Relaxed point defects in CsDySSe (P63mc)

Each is one defect in a periodic cell, named by the atoms that it adds and removes. Nearby atoms may have rearranged, and its site needn't be the most stable one. Unless it was free, the lattice is the bulk crystal's, which may come from another functional.

One S vacancy (Cs14Dy14S13Se14, charge +2), relaxed in r2SCAN+rVV10:
55
Lattice="8.2447 7.1401 0 -2.0612 10.7102 0 0 0 16.3072" pbc="T T T"
Dy 0.057 7.067 0.002
Dy 4.16 7.221 0
Dy 1.977 10.703 0.006
Dy 4.123 14.271 0.029
S 2.105 5.909 1.398
S 6.235 5.966 1.384
S -0.056 9.504 1.396
S 4.136 9.573 1.395
S 6.175 13.034 1.385
S 2.017 13.127 1.393
Cs 0.007 4.771 4.024
Cs 4.149 4.767 3.99
Cs 2.063 8.328 3.974
Cs 6.173 8.328 4.025
Cs 0.006 11.89 4.025
Cs 4.104 11.919 3.989
Cs 6.176 15.443 3.989
Se -0.001 2.381 6.51
Se 2.061 5.953 6.518
Se 6.183 5.953 6.53
Se 0 9.518 6.517
Se 4.119 9.519 6.52
Se 2.059 13.089 6.529
Se 6.184 13.088 6.53
Dy 2.068 3.576 8.118
Dy 0.007 7.141 8.122
Dy 4.121 7.142 8.123
Dy -2.056 10.704 8.118
Dy 2.06 10.706 8.122
Dy 6.179 10.711 8.119
Dy 4.124 14.28 8.126
S 0.008 4.752 9.529
S 4.126 4.768 9.548
S 2.066 8.329 9.547
S 6.192 8.336 9.53
S -0.005 11.9 9.53
S 4.117 11.893 9.546
S 6.196 15.464 9.546
Cs 0.002 2.381 12.023
Cs 2.026 5.962 12.031
Cs 6.228 5.988 11.986
Cs 0.031 9.546 12.032
Cs 4.132 9.483 12.034
Cs 6.195 13.033 11.99
Cs 2.01 13.105 11.988
Se 4.262 4.85 14.621
Se 3.98 11.961 14.613
Se 6.204 15.313 14.623
Se 2.062 8.331 14.718
Se 0.005 4.653 14.805
Se 6.276 8.383 14.8
Se -0.085 11.952 14.802
Dy 2.336 3.735 16.105
Dy 5.907 10.861 16.104
Dy 6.191 17.539 16.106

One S vacancy (Cs14Dy14S13Se14, charge +1, atomic moments summing to 0.3 μB), relaxed in r2SCAN+rVV10:
55
Lattice="8.2447 7.1401 0 -2.0612 10.7102 0 0 0 16.3072" pbc="T T T"
Dy 4.124 14.281 0.002
S 2.071 5.932 1.394
S 6.207 5.963 1.393
S -0.023 9.518 1.401
S 4.129 9.538 1.395
S 2.043 13.106 1.394
S 6.181 13.065 1.388
Cs 0.004 4.744 3.955
Cs 4.137 4.767 3.956
Cs 2.061 8.329 3.951
Cs 6.197 8.34 3.956
Cs -0.017 11.907 3.956
Cs 4.112 11.909 3.957
Cs 6.181 15.453 3.957
Se -0.001 2.381 6.518
Se 2.057 5.949 6.517
Se 6.183 5.953 6.521
Se 0 9.523 6.516
Se 4.124 9.517 6.516
Se 2.056 13.09 6.52
Se 6.185 13.088 6.521
Dy 2.065 3.573 8.12
Dy 0.003 7.141 8.118
Dy 4.122 7.14 8.118
Dy -2.058 10.707 8.118
Dy 2.065 10.708 8.117
Dy 6.181 10.71 8.119
Dy 4.124 14.279 8.119
S 0.004 4.757 9.538
S 4.128 4.761 9.546
S 2.065 8.329 9.543
S 6.19 8.331 9.537
S 0.002 11.898 9.537
S 4.123 11.898 9.546
S 6.19 15.467 9.545
Cs 6.2 5.964 12.037
Cs 2.045 13.09 12.039
Cs 6.193 13.071 12.038
Cs 0.003 2.378 12.052
Cs 2.046 5.954 12.055
Cs 0.015 9.532 12.056
Cs 4.13 9.502 12.056
Se 0.003 4.715 14.74
Se 4.172 4.789 14.658
Se 2.065 8.331 14.695
Se 6.228 8.347 14.737
Se -0.034 11.921 14.729
Se 4.079 11.922 14.663
Se 6.191 15.419 14.658
Dy 2.195 3.645 16.194
Dy 6.055 10.779 16.198
Dy 6.19 17.698 16.197
Dy 0.026 7.114 16.291
Dy 4.137 7.176 16.291
Dy 2.02 10.704 16.296

One Se vacancy (Cs14Dy14S14Se13, charge +2), relaxed in r2SCAN+rVV10:
55
Lattice="8.2447 7.1401 0 -2.0612 10.7102 0 0 0 16.3072" pbc="T T T"
S -0.001 2.379 1.392
S 2.059 5.951 1.392
S 6.185 5.954 1.382
S -0.001 9.521 1.392
S 4.121 9.518 1.391
S 2.055 13.091 1.383
S 6.184 13.084 1.382
Cs 0.009 4.747 3.812
Cs 6.19 8.34 3.812
Cs -0.014 11.9 3.813
Cs 4.154 4.773 3.852
Cs 2.062 8.328 3.876
Cs 4.094 11.919 3.852
Cs 6.178 15.436 3.851
Se 2.083 5.888 6.508
Se 6.249 5.995 6.511
Se -0.066 9.53 6.508
Se 4.159 9.565 6.514
Se 6.188 13.01 6.517
Se 1.99 13.125 6.505
Dy 0.049 7.074 8.083
Dy 4.16 7.209 8.085
Dy 1.98 10.709 8.079
Dy 4.119 14.278 8.055
Dy 2.294 3.706 8.282
Dy 5.956 10.836 8.281
Dy 6.188 17.586 8.282
S 0.009 4.661 9.422
S 6.268 8.377 9.427
S -0.084 11.947 9.428
S 2.064 8.332 9.484
S 4.23 4.825 9.579
S 4.016 11.951 9.576
S 6.194 15.345 9.573
Cs 0.002 2.38 12.125
Cs 2.038 5.963 12.131
Cs 0.026 9.535 12.13
Cs 4.124 9.49 12.131
Cs 6.207 5.971 12.163
Cs 2.031 13.096 12.161
Cs 6.194 13.057 12.162
Se 0.008 4.754 14.684
Se 4.126 4.766 14.673
Se 2.065 8.329 14.677
Se 6.189 8.334 14.682
Se -0.004 11.898 14.684
Se 4.119 11.895 14.674
Se 6.194 15.465 14.673
Dy 2.067 3.573 16.265
Dy 0.004 7.139 16.269
Dy 4.122 7.141 16.268
Dy -2.06 10.703 16.264
Dy 2.06 10.707 16.269
Dy 6.179 10.71 16.264
Dy 4.123 14.279 16.264

One Se vacancy (Cs14Dy14S14Se13, charge +1, atomic moments summing to 0.4 μB), loosely relaxed in r2SCAN+rVV10:
55
Lattice="8.2447 7.1401 0 -2.0612 10.7102 0 0 0 16.3072" pbc="T T T"
S 0 2.38 1.389
S 2.056 5.944 1.392
S 6.186 5.956 1.39
S -0.004 9.525 1.395
S 4.125 9.518 1.394
S 2.053 13.09 1.392
S 6.187 13.083 1.389
Cs 0.003 4.716 3.892
Cs 4.141 4.775 3.885
Cs 2.06 8.326 3.898
Cs 6.222 8.355 3.89
Cs -0.041 11.921 3.892
Cs 4.104 11.909 3.884
Cs 6.184 15.446 3.884
Se 2.061 5.91 6.507
Se 6.219 5.977 6.511
Se -0.037 9.533 6.508
Se 4.15 9.538 6.51
Se 6.187 13.048 6.509
Se 2.02 13.111 6.507
Dy 0.024 7.109 8.1
Dy 4.134 7.17 8.1
Dy 2.026 10.709 8.094
Dy 4.123 14.275 8.083
Dy 2.135 3.613 8.188
Dy 6.116 10.751 8.181
Dy 6.187 17.77 8.184
S 0.004 4.726 9.502
S 4.134 4.764 9.531
S 2.062 8.332 9.513
S 6.21 8.343 9.496
S -0.021 11.914 9.507
S 4.116 11.901 9.529
S 6.188 15.463 9.527
Cs 0.002 2.378 12.095
Cs 2.05 5.954 12.101
Cs 6.19 5.959 12.109
Cs 0.012 9.527 12.1
Cs 4.127 9.507 12.099
Cs 2.054 13.085 12.109
Cs 6.192 13.079 12.108
Se 0.006 4.756 14.677
Se 4.126 4.762 14.674
Se 2.066 8.329 14.676
Se 6.188 8.331 14.675
Se 0.001 11.897 14.674
Se 4.123 11.896 14.675
Se 6.19 15.466 14.674
Dy 2.064 3.568 16.267
Dy 0.003 7.139 16.274
Dy 4.123 7.141 16.275
Dy -2.06 10.707 16.267
Dy 2.059 10.708 16.276
Dy 6.183 10.708 16.268
Dy 4.123 14.279 16.274

One Dy vacancy (Cs14Dy13S14Se14, charge -3), relaxed in r2SCAN+rVV10:
55
Lattice="8.2447 7.1401 0 -2.0612 10.7102 0 0 0 16.3072" pbc="T T T"
S 2.057 5.951 1.339
S 4.163 9.526 1.396
S 2.043 13.052 1.394
S 6.159 13.12 1.398
S 0.009 2.653 1.526
S 5.93 5.81 1.531
S 0.241 9.373 1.524
Cs 6.259 8.306 3.748
Cs -0.055 11.842 3.748
Cs 6.167 15.547 3.744
Cs 4.12 11.902 3.826
Cs 3.963 4.66 3.862
Cs -0.007 4.936 3.862
Cs 2.222 8.242 3.86
Se 0.008 2.393 6.517
Se 6.165 5.951 6.516
Se 0.005 9.504 6.518
Se 4.143 9.515 6.523
Se 2.042 13.072 6.525
Se 6.175 13.112 6.523
Se 2.058 5.95 6.569
Dy 2.063 3.563 8.137
Dy -0.006 7.141 8.136
Dy 4.128 7.144 8.135
Dy -2.06 10.71 8.106
Dy 2.064 10.702 8.114
Dy 6.19 10.715 8.113
Dy 4.116 14.281 8.112
S 0.003 4.746 9.545
S 4.137 4.765 9.543
S 2.054 8.334 9.545
S 6.195 8.337 9.533
S 0.006 11.887 9.535
S 4.127 11.898 9.515
S 6.175 15.472 9.535
Cs 2.064 5.945 12.145
Cs 6.179 13.002 12.149
Cs 2.151 13.131 12.149
Cs 0.013 2.324 12.219
Cs 6.224 5.99 12.216
Cs -0.051 9.534 12.217
Cs 4.048 9.57 12.152
Se 6.08 8.4 14.616
Se 0.125 11.96 14.607
Se 6.174 15.346 14.613
Se 0.019 4.752 14.651
Se 4.124 4.776 14.652
Se 2.047 8.314 14.651
Se 4.128 11.896 14.711
Dy 2.011 3.51 16.275
Dy 4.201 7.124 16.273
Dy -0.027 7.209 16.272
Dy 6.228 10.647 16.266
Dy 1.985 10.705 16.263
Dy 4.159 14.346 16.263

One Dy vacancy (Cs14Dy13S14Se14, charge -2, atomic moments summing to 0.6 μB), relaxed in r2SCAN+rVV10:
55
Lattice="8.2447 7.1401 0 -2.0612 10.7102 0 0 0 16.3072" pbc="T T T"
Dy 0.016 7.189 0.013
Dy 4.097 14.339 0.032
S 2.066 5.948 1.353
S 4.166 9.533 1.386
S 2.032 13.04 1.405
S 6.157 13.119 1.397
S 0.011 2.636 1.505
S 5.941 5.825 1.522
S 0.216 9.395 1.5
Cs 6.255 8.307 3.79
Cs -0.065 11.845 3.798
Cs 6.174 15.55 3.794
Cs 3.974 4.669 3.904
Cs -0.007 4.915 3.896
Cs 2.205 8.256 3.895
Cs 4.123 11.898 3.869
Se 0.008 2.388 6.5
Se 6.168 5.955 6.499
Se 0.002 9.507 6.501
Se 4.146 9.518 6.518
Se 2.045 13.065 6.517
Se 6.171 13.112 6.516
Se 2.059 5.951 6.57
Dy 0 0.001 8.104
Dy 2.064 3.556 8.13
Dy -0.009 7.145 8.129
Dy 4.133 7.146 8.131
Dy 2.062 10.697 8.109
Dy 6.196 10.712 8.107
Dy 4.115 14.286 8.102
S 0.01 4.747 9.545
S 4.133 4.765 9.542
S 2.054 8.33 9.548
S 6.195 8.34 9.543
S 0.008 11.884 9.544
S 4.129 11.899 9.513
S 6.172 15.473 9.542
Cs 2.074 5.945 12.116
Cs 4.05 9.573 12.113
Cs 6.2 13.018 12.069
Cs 2.141 13.129 12.091
Cs 0.011 2.332 12.179
Cs 6.195 5.981 12.16
Cs -0.034 9.521 12.154
Se 0.011 4.772 14.644
Se 2.043 8.318 14.65
Se 6.091 8.379 14.612
Se 0.121 11.932 14.617
Se 6.155 15.354 14.64
Se 4.117 4.754 14.657
Se 4.159 11.952 14.688
Dy 2.005 3.53 16.295
Dy 4.19 7.127 16.271
Dy 2.013 10.67 16.299
Dy 6.239 10.653 16.272

One interstitial S atom (Cs14Dy14S15Se14, charge -2), loosely relaxed in r2SCAN+rVV10:
57
Lattice="8.2447 7.1401 0 -2.0612 10.7102 0 0 0 16.3072" pbc="T T T"
Dy 2.074 3.441 0.037
Dy 1.942 10.792 0.049
Dy -1.929 10.798 0.062
S 6.193 13.086 1.27
S -0.436 2.609 1.429
S 2.112 5.873 1.359
S 6.225 6.039 1.354
S -0.023 9.039 1.424
S 4.024 9.519 1.353
S 0.024 11.928 1.375
S 2.52 13.337 1.429
Cs -0.016 4.83 3.825
Cs 4.209 11.867 3.829
Cs 6.11 15.402 3.828
Cs 4.151 4.788 3.857
Cs 2.068 8.294 3.858
Cs 6.126 8.332 3.861
Cs -0.012 11.885 4.325
Se 2.047 5.929 6.52
Se 6.2 5.952 6.521
Se 4.103 9.535 6.517
Se 6.183 13.085 6.528
Se -0.06 2.414 6.579
Se -0.01 9.457 6.574
Se 2.113 13.113 6.575
Dy 2.062 3.58 8.142
Dy -0.001 7.109 8.143
Dy 4.121 7.14 8.095
Dy 8.234 7.133 8.144
Dy 2.069 10.698 8.143
Dy 6.149 10.724 8.145
Dy 4.153 14.294 8.143
S 4.13 4.781 9.529
S 2.081 8.311 9.533
S 6.162 8.318 9.532
S 0.003 11.898 9.527
S -0.002 4.747 9.563
S 4.111 11.907 9.568
S 6.196 15.472 9.568
Cs -0.049 2.335 12.065
Cs 2.057 5.95 12.119
Cs 6.193 5.946 12.121
Cs 0.068 9.504 12.065
Cs 4.125 9.523 12.12
Cs 6.189 13.094 12.125
Cs 2.046 13.155 12.066
Se 0.004 11.903 14.432
Se 0.014 4.633 14.582
Se 4.108 4.775 14.635
Se 2.09 8.346 14.639
Se 6.185 8.305 14.638
Se 4.016 11.956 14.574
Se 6.298 15.55 14.583
Dy 0.032 7.025 16.145
Dy 4.222 14.373 16.143
Dy 4.128 7.144 16.238
Dy 6.07 10.748 16.15

One interstitial S atom (Cs14Dy14S15Se14, charge -1, atomic moments summing to 0.7 μB), loosely relaxed in r2SCAN+rVV10:
57
Lattice="8.2447 7.1401 0 -2.0612 10.7102 0 0 0 16.3072" pbc="T T T"
Dy 2.022 10.825 0.014
Dy 0.153 0.132 0.06
S 2.115 5.941 1.344
S 6.251 6.023 1.336
S 6.236 13.098 1.287
S -0.328 2.476 1.397
S -0.047 9.271 1.395
S 4.056 9.547 1.362
S 2.627 13.305 1.377
S 0.39 12.308 1.521
Cs 0.003 4.737 3.838
Cs 6.117 15.37 3.834
Cs 4.1 4.72 3.855
Cs 2.02 8.311 3.873
Cs 6.086 8.314 3.875
Cs 4.169 11.846 3.892
Cs -0.278 11.685 4.356
Se 2.021 5.906 6.517
Se 6.167 5.921 6.502
Se 4.07 9.498 6.528
Se 2.024 13.046 6.525
Se 6.156 13.045 6.534
Se -0.112 2.384 6.597
Se -0.046 9.387 6.616
Dy 2.023 3.544 8.131
Dy 4.092 7.105 8.097
Dy 2.027 10.659 8.144
Dy 4.099 14.255 8.11
Dy -0.028 7.059 8.163
Dy 8.191 7.095 8.162
Dy 6.115 10.689 8.157
S 4.097 4.739 9.517
S 2.057 8.276 9.542
S 6.132 8.287 9.546
S -0.031 11.872 9.533
S -0.03 4.709 9.578
S 4.072 11.885 9.555
S 6.147 15.428 9.561
Cs 0.071 9.524 12.047
Cs 2.048 13.136 12.05
Cs -0.035 2.343 12.067
Cs 2.062 5.961 12.094
Cs 6.195 5.957 12.082
Cs 4.128 9.512 12.101
Cs 6.185 13.097 12.093
Se 0.021 11.936 14.508
Se 0.013 4.716 14.603
Se 4.154 4.812 14.617
Se 6.229 8.328 14.64
Se 4.079 11.953 14.578
Se 6.329 15.596 14.57
Se 2.104 8.379 14.66
Dy 4.305 14.418 16.088
Dy 2.104 3.593 16.226
Dy 0.048 7.115 16.186
Dy 4.172 7.187 16.236
Dy 6.115 10.749 16.18

One interstitial Se atom (Cs14Dy14S14Se15, charge -2), relaxed in r2SCAN+rVV10:
57
Lattice="8.2447 7.1401 0 -2.0612 10.7102 0 0 0 16.3072" pbc="T T T"
Dy 8.241 7.137 0.072
S 4.057 9.561 1.253
S 6.169 13.018 1.256
S 2.123 13.12 1.257
S -0.011 2.424 1.354
S 6.142 5.919 1.355
S 2.055 5.951 1.373
S 0.035 9.504 1.353
Cs 0.003 4.69 3.945
Cs 4.178 4.809 3.945
Cs 1.974 8.374 3.936
Cs 5.721 8.498 3.878
Cs 0.395 12.221 3.886
Cs 6.21 14.971 3.877
Cs 4.117 11.883 3.995
Se -2.044 10.708 4.754
Se 0.001 2.689 6.637
Se 5.919 5.793 6.635
Se 2.063 5.957 6.565
Se 0.28 9.378 6.652
Se 4.107 9.557 6.657
Se 2.107 13.094 6.663
Se 6.161 13.055 6.655
Dy -2.058 10.711 7.583
Dy 2.062 3.587 8.217
Dy 0.018 7.137 8.218
Dy 4.12 7.134 8.214
Dy 6.196 10.705 8.242
Dy 2.063 10.711 8.255
Dy 4.13 14.292 8.25
S 6.242 8.286 9.508
S -0.059 11.882 9.507
S 6.206 15.549 9.498
S 0.018 4.785 9.703
S 4.101 4.761 9.702
S 2.082 8.308 9.708
S 4.137 11.904 9.705
Cs -0.009 2.323 12.023
Cs 6.244 5.971 12.024
Cs -0.046 9.561 12.026
Cs 2.063 5.948 12.099
Cs 4.196 9.467 12.072
Cs 1.984 13.058 12.071
Cs 6.2 13.181 12.071
Se 0.01 4.756 14.623
Se 4.118 4.766 14.618
Se 2.057 8.322 14.624
Se 4.124 11.898 14.587
Se 6.21 8.283 14.672
Se -0.056 11.901 14.669
Se 6.211 15.514 14.67
Dy 2.05 3.57 16.241
Dy 0.002 7.144 16.24
Dy 4.123 7.125 16.239
Dy 2.031 10.72 16.196
Dy 6.185 10.683 16.197
Dy 4.138 14.295 16.194

One interstitial Se atom (Cs14Dy14S14Se15, charge -1, atomic moments summing to 0.6 μB), relaxed in r2SCAN+rVV10:
57
Lattice="8.2447 7.1401 0 -2.0612 10.7102 0 0 0 16.3072" pbc="T T T"
S -0.04 2.436 1.336
S 6.128 5.97 1.313
S -0.028 9.542 1.334
S 6.165 13.035 1.255
S 2.131 13.143 1.298
S 2.023 5.97 1.359
S 4.093 9.515 1.355
Cs 2.172 1.929 3.792
Cs 5.471 14.927 3.785
Cs -0.118 4.913 3.942
Cs 4.019 5.011 3.936
Cs 1.824 8.451 3.94
Cs 6.21 8.323 3.963
Cs 4.015 11.682 3.96
Se -1.301 10.186 5.025
Se -0.008 2.566 6.55
Se 2.032 5.94 6.582
Se 5.994 5.898 6.588
Se 4.148 9.51 6.599
Se 2.104 13.081 6.581
Se 6.177 13.089 6.626
Se 0.392 9.323 6.842
Dy -1.983 10.669 7.789
Dy 2.079 3.566 8.164
Dy 4.108 7.147 8.202
Dy 6.203 10.675 8.185
Dy 4.13 14.312 8.185
Dy 0.008 7.035 8.286
Dy 2.175 10.769 8.29
S 6.253 8.283 9.501
S -0.006 11.893 9.511
S 6.192 15.515 9.517
S 4.113 4.751 9.622
S 0.025 4.696 9.665
S 2.099 8.313 9.698
S 4.198 11.941 9.663
Cs -0.001 2.308 12.046
Cs 6.205 5.968 12.022
Cs -0.025 9.564 12.04
Cs 2.069 5.939 12.095
Cs 4.194 9.496 12.07
Cs 2.019 13.088 12.071
Cs 6.214 13.149 12.09
Se -0.002 4.763 14.627
Se 4.109 4.782 14.627
Se 2.051 8.347 14.627
Se 6.179 8.308 14.641
Se 4.102 11.897 14.609
Se 6.19 15.516 14.633
Se -0.014 11.917 14.667
Dy 2.045 3.598 16.225
Dy -0.02 7.174 16.237
Dy 4.098 7.162 16.24
Dy 6.159 10.688 16.206
Dy 4.124 14.299 16.175
Dy 8.233 7.159 16.294
Dy 2.033 10.712 16.252

One interstitial Dy atom (Cs14Dy15S14Se14, charge +3), loosely relaxed in r2SCAN+rVV10:
57
Lattice="8.2447 7.1401 0 -2.0612 10.7102 0 0 0 16.3072" pbc="T T T"
S 4.04 9.56 1.316
S 6.188 13.003 1.319
S 2.135 13.142 1.317
S 2.06 5.952 1.406
S -0.006 2.344 1.459
S 6.216 5.964 1.461
S -0.026 9.542 1.457
Cs 5.813 8.537 3.629
Cs 0.367 12.113 3.635
Cs 6.193 15.047 3.635
Cs 0.041 4.708 3.887
Cs 4.149 4.82 3.886
Cs 1.995 8.319 3.888
Cs 4.125 11.901 3.887
Dy 8.24 7.145 5.21
Se 0.007 2.277 6.505
Se 2.057 5.95 6.519
Se 6.268 6.015 6.503
Se 4.086 9.528 6.52
Se -0.101 9.569 6.505
Se 2.082 13.112 6.519
Se 6.185 13.062 6.519
Dy 6.123 10.721 8.143
Dy 2.097 10.759 8.145
Dy 4.142 14.225 8.144
Dy 2.166 3.619 8.156
Dy -0.013 7.03 8.154
Dy 4.03 7.206 8.154
Dy -2.06 10.708 8.571
S 0.005 4.697 9.49
S 4.177 4.795 9.492
S 2.005 8.357 9.494
S 4.123 11.902 9.538
S 6.128 8.351 9.57
S 0.047 11.939 9.574
S 6.194 15.409 9.576
Cs -0.017 2.4 12.149
Cs 2.061 5.949 12.092
Cs 6.176 5.926 12.149
Cs 4.096 9.506 12.124
Cs 2.065 13.122 12.124
Cs 6.212 13.073 12.124
Cs 0.026 9.527 12.15
Se 4.126 11.901 14.649
Se 0.018 4.755 14.684
Se 4.124 4.773 14.683
Se 2.055 8.32 14.685
Se 6.184 8.297 14.681
Se -0.026 11.922 14.679
Se 6.219 15.483 14.677
Dy 2.035 10.735 16.206
Dy 6.178 10.679 16.207
Dy 4.157 14.293 16.208
Dy 2.065 3.59 16.257
Dy 0.014 7.131 16.257
Dy 4.109 7.131 16.256
Dy -2.059 10.708 16.283

One interstitial Dy atom (Cs14Dy15S14Se14, charge +2, atomic moments summing to 0.7 μB), loosely relaxed in r2SCAN+rVV10:
57
Lattice="8.2447 7.1401 0 -2.0612 10.7102 0 0 0 16.3072" pbc="T T T"
S 4.068 9.549 1.316
S 6.182 13.034 1.315
S 2.108 13.12 1.316
S -0.004 2.382 1.387
S 6.18 5.947 1.387
S 2.061 5.951 1.383
S 0.001 9.522 1.386
Cs 5.902 8.491 3.649
Cs 6.185 15.159 3.644
Cs 0.279 12.056 3.656
Cs 0.018 4.74 3.873
Cs 4.128 4.783 3.873
Cs 2.032 8.319 3.873
Cs 4.123 11.901 3.885
Dy 8.238 7.144 5.462
Se 0.014 2.416 6.529
Se 2.056 5.949 6.529
Se 6.143 5.947 6.529
Se 0.02 9.502 6.531
Se 4.116 9.526 6.521
Se 2.067 13.09 6.519
Se 6.177 13.083 6.525
Dy 6.139 10.727 8.15
Dy 4.131 14.233 8.149
Dy 2.149 3.61 8.164
Dy -0.008 7.05 8.162
Dy 4.045 7.197 8.161
Dy 2.099 10.743 8.151
Dy -2.055 10.709 8.55
S 0.008 4.717 9.524
S 4.161 4.788 9.524
S 2.022 8.347 9.527
S 4.126 11.903 9.549
S 6.134 8.358 9.594
S 0.055 11.935 9.6
S 6.188 15.409 9.596
Cs -0.01 2.402 12.139
Cs 2.062 5.95 12.087
Cs 6.172 5.932 12.139
Cs 0.025 9.519 12.141
Cs 4.096 9.515 12.116
Cs 2.073 13.118 12.118
Cs 6.205 13.07 12.118
Se 4.125 11.9 14.632
Se 0.015 4.757 14.656
Se 4.121 4.772 14.656
Se 2.057 8.319 14.656
Se 6.185 8.309 14.663
Se -0.015 11.912 14.664
Se 6.206 15.478 14.665
Dy 2.063 3.587 16.235
Dy 0.015 7.13 16.235
Dy 4.109 7.133 16.235
Dy 2.05 10.721 16.201
Dy 6.18 10.695 16.201
Dy 4.136 14.285 16.202
Dy -0.001 0 16.261

S in place of one Cs atom (Cs13Dy14S15Se14, charge +1), relaxed in r2SCAN+rVV10:
56
Lattice="8.2447 7.1401 0 -2.0612 10.7102 0 0 0 16.3072" pbc="T T T"
Dy 2.203 3.421 0.008
Dy 3.948 7.048 0.001
Dy -0.043 7.274 0.004
Dy -1.919 10.693 0.016
Dy 6.129 10.747 0.069
S 6.18 6.042 1.247
S 0.021 2.387 1.346
S 1.963 5.88 1.291
S 4.154 9.456 1.35
S 0.069 9.502 1.419
S 2.159 13.053 1.393
S 6.215 13.102 1.36
Cs 0.009 4.755 3.989
Cs 4.142 4.771 3.968
Cs 2.087 8.31 4.005
Cs 6.209 8.322 3.973
Cs 0.017 11.907 3.995
Cs 4.143 11.875 3.991
Cs 6.157 15.471 3.984
Se -0.003 2.385 6.494
Se 2.075 5.94 6.491
Se 6.187 5.953 6.49
Se -0.004 9.514 6.476
Se 4.135 9.521 6.495
Se 2.069 13.101 6.481
Se 6.184 13.082 6.491
Dy 0.006 0.021 8.105
Dy 2.051 3.561 8.108
Dy 0.008 7.131 8.08
Dy 4.135 7.149 8.089
Dy 2.056 10.714 8.076
Dy 6.2 10.703 8.127
Dy 4.129 14.28 8.08
S 0.007 4.768 9.485
S 4.142 4.761 9.497
S 2.059 8.333 9.499
S 6.183 8.325 9.492
S 0.015 11.896 9.46
S 4.109 11.908 9.5
S 6.196 15.465 9.485
Cs 2.043 5.886 11.91
Cs 6.25 5.996 11.923
Cs 4.151 9.524 11.949
Cs 6.199 13.061 11.946
Cs -0.05 9.638 11.961
Cs 1.944 13.091 11.976
S 7.405 10.02 13.322
Se 0.083 4.509 14.567
Se 4.146 4.779 14.647
Se 2.036 8.272 14.637
Se 6.43 8.416 14.559
Se 0.066 11.867 14.701
Se 4.187 11.88 14.664
Se 6.227 15.488 14.655
Dy 2.138 10.698 16.228
Dy 4.152 14.308 16.216

S in place of one Cs atom (Cs13Dy14S15Se14, charge -1), relaxed in r2SCAN+rVV10:
56
Lattice="8.2447 7.1401 0 -2.0612 10.7102 0 0 0 16.3072" pbc="T T T"
Dy 1.993 3.694 0.016
Dy 8.105 7.148 0.014
S -0.042 9.609 1.343
S 1.982 13.081 1.329
S -0.04 2.406 1.442
S 6.105 5.946 1.424
S 2.012 6.019 1.431
S 4.049 9.567 1.401
S 6.12 13.143 1.413
Cs 4.091 4.747 3.922
Cs -0.042 4.787 3.929
Cs 6.147 8.335 3.926
Cs 2.019 8.366 3.919
Cs -0.006 11.916 3.912
Cs 4.082 11.932 3.909
Cs 6.181 15.505 3.913
Se -0.001 2.385 6.459
Se 2.062 5.948 6.471
Se 6.189 5.944 6.472
Se -0.012 9.514 6.468
Se 4.109 9.534 6.454
Se 2.069 13.099 6.475
Se 6.165 13.107 6.467
Dy 0.017 0.022 8.106
Dy 2.061 3.552 8.109
Dy 0.005 7.132 8.086
Dy 4.134 7.15 8.082
Dy 2.049 10.708 8.085
Dy 6.191 10.708 8.077
Dy 4.123 14.288 8.099
S -0.009 4.761 9.439
S 6.183 8.344 9.441
S 0.029 11.887 9.432
S 4.144 4.781 9.505
S 2.08 8.308 9.502
S 4.134 11.885 9.484
S 6.189 15.461 9.503
Cs 0.041 9.499 12.016
Cs 4.245 9.487 12.038
Cs 6.247 12.983 12.045
Cs 2.113 13.097 12.019
Cs 1.943 5.668 12.061
Cs 6.358 6.198 12.067
S 1.027 1.796 12.706
Se 2.033 8.327 14.649
Se 4.088 4.796 14.688
Se 4.101 11.908 14.682
Se -0.167 12.007 14.694
Se 6.142 15.5 14.687
Se -0.056 4.808 14.767
Se 6.129 8.379 14.765
Dy 2.079 10.684 16.24
Dy -0.061 7.187 16.277
Dy 4.081 7.173 16.27
Dy 6.171 10.741 16.303
Dy 4.071 14.292 16.255

S in place of one Cs atom (Cs13Dy14S15Se14, charge -3), loosely relaxed in r2SCAN+rVV10:
56
Lattice="8.2447 7.1401 0 -2.0612 10.7102 0 0 0 16.3072" pbc="T T T"
Dy 2.048 3.54 0.022
Dy 4.133 7.131 0.034
Dy 2.049 10.697 0.009
S -0.012 2.357 1.447
S 6.199 5.914 1.438
S -0.007 9.495 1.435
S 6.184 13.088 1.428
S 2.043 5.935 1.468
S 4.118 9.515 1.467
S 2.071 13.086 1.453
Cs 1.984 8.375 3.949
Cs 4.145 11.96 3.9
Cs -0.057 4.7 3.963
Cs 4.155 4.835 3.96
Cs 6.247 8.295 3.978
Cs -0.022 11.912 4
Cs 6.189 15.533 3.993
Se 4.124 9.581 6.326
Se 1.975 5.982 6.394
Se 2.12 13.166 6.399
Se 6.155 13.165 6.456
Se -0.013 2.345 6.603
Se 6.241 6.014 6.58
Se -0.068 9.601 6.577
Dy 4.067 7.155 7.972
Dy 2.108 10.725 8.014
Dy 2.07 3.605 8.051
Dy -0.028 7.223 8.1
Dy 6.161 10.771 8.064
Dy 4.121 14.358 8.111
Dy -0.011 0.263 8.842
S 5.793 8.495 9.328
S 0.011 4.82 9.43
S 0.364 12.063 9.363
S 4.091 4.823 9.475
S 2.065 8.349 9.479
S 4.122 11.954 9.509
S 6.175 15.4 9.597
S -0.037 1.014 11.363
Cs 1.985 5.873 12.025
Cs 6.256 12.944 12.04
Cs 6.104 5.912 12.092
Cs 0.1 9.55 12.077
Cs 4.414 9.479 12.076
Cs 1.802 13.087 12.076
Se 0.011 4.72 14.745
Se 2.101 8.299 14.736
Se 4.108 11.886 14.71
Se 6.195 15.428 14.708
Se 4.095 4.744 14.76
Se 6.181 8.298 14.806
Se 0.011 11.887 14.796
Dy 0.008 7.108 16.298
Dy -2.051 10.691 16.281
Dy 6.185 10.681 16.301
Dy 4.125 14.266 16.299
